Relaxed structures: F-43m ZnS(110) on Fm-3m Cs2SnCl6(110)

4 cells of ZnS(110) on 1 of Cs2SnCl6(110), with [1-10] along [1-10]; the film is strained by −4.2% and −4.2% in the plane and +3.6% along its normal. The learned potential PET-MAD placed the film on the substrate, for up to three pairs of terminations. DFT then relaxed up to 6 Å on each side of the interface, with the rest of the substrate held and the rest of the film rigid, and the same atoms of each slab alone.

The interface (30 Cl, 10 Cs, 40 S, 5 Sn and 40 Zn atoms), relaxed in r2SCAN+rVV10:
125
Lattice="7.2744 0 0 0 10.2876 0 0 0 51.2" pbc="T T F"
Cl 5.512 0.003 6.703
Cl 1.758 10.284 6.704
Cl 0.001 2.454 8.43
Cl 7.268 7.829 8.424
Sn 7.272 10.285 8.365
Cs 3.639 2.467 8.466
Cs 3.639 7.818 8.457
Cl 1.714 10.283 10.154
Cl 5.558 10.285 10.154
Cl 1.918 5.147 10.312
Cl 5.355 5.141 10.31
Cs 0.002 2.559 12.054
Cl 3.631 2.695 12.065
Sn 3.638 5.145 12.07
Cl 3.639 7.597 12.065
Cs 0.002 7.729 12.054
Cl 1.904 5.144 13.801
Cl 5.371 5.144 13.801
Cl 1.734 0 13.971
Cl 5.541 0 13.971
Sn 0 0 15.704
Cl 0 2.452 15.704
Cs 3.637 2.572 15.704
Cs 3.637 7.716 15.704
Cl 0 7.836 15.704
Cl 1.734 0 17.438
Cl 5.541 0 17.438
Cl 1.904 5.144 17.608
Cl 5.371 5.144 17.608
Cs 7.271 2.565 19.326
Cl 3.635 2.699 19.341
Sn 3.636 5.148 19.34
Cl 3.635 7.595 19.34
Cs 7.272 7.725 19.337
Cl 1.9 5.149 21.085
Cl 5.365 5.149 21.088
Cl 1.738 10.286 21.233
Cl 5.506 10.284 21.225
Cl 7.255 2.44 22.878
Cl 7.257 7.867 22.926
Sn 7.253 0.007 22.954
Cs 3.62 2.557 22.954
Cs 3.622 7.737 22.98
Cl 1.762 0.063 24.673
Cl 5.457 0.059 24.664
S 3.591 2.749 26.474
S 7.228 2.716 26.47
S 7.23 7.604 26.491
S 3.593 7.688 26.483
Zn 1.733 8.927 26.8
Zn 5.453 8.927 26.802
Zn 1.751 3.823 27.132
Zn 5.431 3.823 27.134
S 1.767 0.139 28.538
S 5.415 0.14 28.538
Zn 3.59 1.518 28.456
Zn 7.228 1.54 28.464
Zn 3.591 6.736 28.56
Zn 7.229 6.733 28.585
S 1.777 5.354 28.743
S 5.406 5.354 28.744
S 3.591 2.668 30.517
S 7.228 2.679 30.526
Zn 1.776 4.05 30.632
Zn 5.405 4.05 30.632
S 3.59 7.906 30.566
S 7.228 7.911 30.578
Zn 1.774 9.284 30.556
Zn 5.407 9.284 30.556
S 1.772 0.171 32.537
S 5.409 0.171 32.537
Zn 3.591 1.538 32.537
Zn 7.228 1.538 32.537
S 1.772 5.314 32.537
S 5.409 5.314 32.537
Zn 3.591 6.682 32.537
Zn 7.228 6.682 32.537
S 3.59 2.743 34.504
S 7.228 2.743 34.504
Zn 1.772 4.11 34.505
Zn 5.409 4.11 34.505
S 3.59 7.886 34.504
S 7.228 7.886 34.504
Zn 1.772 9.254 34.505
Zn 5.409 9.254 34.505
S 1.772 0.171 36.471
S 5.409 0.171 36.471
Zn 3.591 1.538 36.472
Zn 7.228 1.538 36.472
S 1.772 5.314 36.471
S 5.409 5.314 36.471
Zn 3.591 6.682 36.472
Zn 7.228 6.682 36.472
S 3.59 2.743 38.439
S 7.228 2.743 38.439
Zn 1.772 4.11 38.44
Zn 5.409 4.11 38.44
S 3.59 7.886 38.439
S 7.228 7.886 38.439
Zn 1.772 9.254 38.44
Zn 5.409 9.254 38.44
S 1.771 0.145 40.432
S 5.408 0.145 40.432
Zn 3.59 1.521 40.37
Zn 7.227 1.521 40.37
S 1.771 5.289 40.432
S 5.408 5.289 40.432
Zn 3.59 6.665 40.37
Zn 7.227 6.665 40.37
S 3.589 2.752 42.322
S 7.226 2.752 42.322
S 3.589 7.896 42.322
S 7.226 7.896 42.322
Zn 1.771 4.133 42.472
Zn 5.408 4.133 42.472
Zn 1.771 9.277 42.472
Zn 5.408 9.277 42.472
Zn 3.584 1.161 43.904
Zn 7.221 1.161 43.904
Zn 3.584 6.304 43.904
Zn 7.221 6.304 43.904
S 1.766 0.053 44.51
S 5.404 0.053 44.51
S 1.766 5.197 44.51
S 5.404 5.197 44.51

The strained slab of F-43m ZnS(110) alone (40 S and 40 Zn atoms), relaxed in r2SCAN+rVV10:
80
Lattice="7.2744 0 0 0 10.2876 0 0 0 32" pbc="T T F"
S 3.584 2.614 6.962
S 7.221 2.614 6.962
S 3.584 7.758 6.962
S 7.221 7.758 6.962
Zn 1.765 3.732 7.571
Zn 5.402 3.732 7.571
Zn 1.765 8.876 7.571
Zn 5.402 8.876 7.571
Zn 3.585 1.558 9.01
Zn 7.222 1.558 9.01
Zn 3.585 6.701 9.01
Zn 7.222 6.701 9.01
S 1.767 0.173 9.161
S 5.404 0.173 9.161
S 1.767 5.317 9.161
S 5.404 5.317 9.161
S 3.586 2.71 11.056
S 7.224 2.71 11.056
Zn 1.768 4.088 11.115
Zn 5.405 4.088 11.115
S 3.586 7.854 11.056
S 7.224 7.854 11.055
Zn 1.768 9.232 11.115
Zn 5.405 9.232 11.115
S 1.769 0.168 13.051
S 5.406 0.168 13.051
Zn 3.588 1.535 13.052
Zn 7.225 1.535 13.052
S 1.769 5.311 13.051
S 5.406 5.311 13.051
Zn 3.588 6.679 13.052
Zn 7.225 6.679 13.052
S 3.588 2.739 15.018
S 7.225 2.739 15.018
Zn 1.769 4.107 15.019
Zn 5.407 4.107 15.019
S 3.588 7.883 15.018
S 7.225 7.883 15.018
Zn 1.769 9.251 15.019
Zn 5.407 9.251 15.019
S 1.769 0.168 16.986
S 5.406 0.168 16.986
Zn 3.588 1.535 16.986
Zn 7.225 1.535 16.986
S 1.769 5.311 16.986
S 5.406 5.311 16.986
Zn 3.588 6.679 16.986
Zn 7.225 6.679 16.986
S 3.588 2.739 18.953
S 7.225 2.739 18.953
Zn 1.769 4.107 18.954
Zn 5.407 4.107 18.954
S 3.588 7.883 18.953
S 7.225 7.883 18.953
Zn 1.769 9.251 18.954
Zn 5.407 9.251 18.954
S 1.768 0.142 20.946
S 5.405 0.142 20.946
Zn 3.587 1.518 20.884
Zn 7.224 1.518 20.884
S 1.768 5.286 20.946
S 5.405 5.286 20.946
Zn 3.587 6.662 20.884
Zn 7.224 6.662 20.884
S 3.586 2.749 22.836
S 7.223 2.749 22.836
S 3.586 7.893 22.836
S 7.223 7.893 22.836
Zn 1.768 4.13 22.986
Zn 5.405 4.13 22.986
Zn 1.768 9.274 22.986
Zn 5.405 9.274 22.986
Zn 3.581 1.157 24.418
Zn 7.218 1.157 24.418
Zn 3.581 6.301 24.418
Zn 7.218 6.301 24.418
S 1.764 0.05 25.024
S 5.401 0.05 25.024
S 1.764 5.194 25.024
S 5.401 5.194 25.024
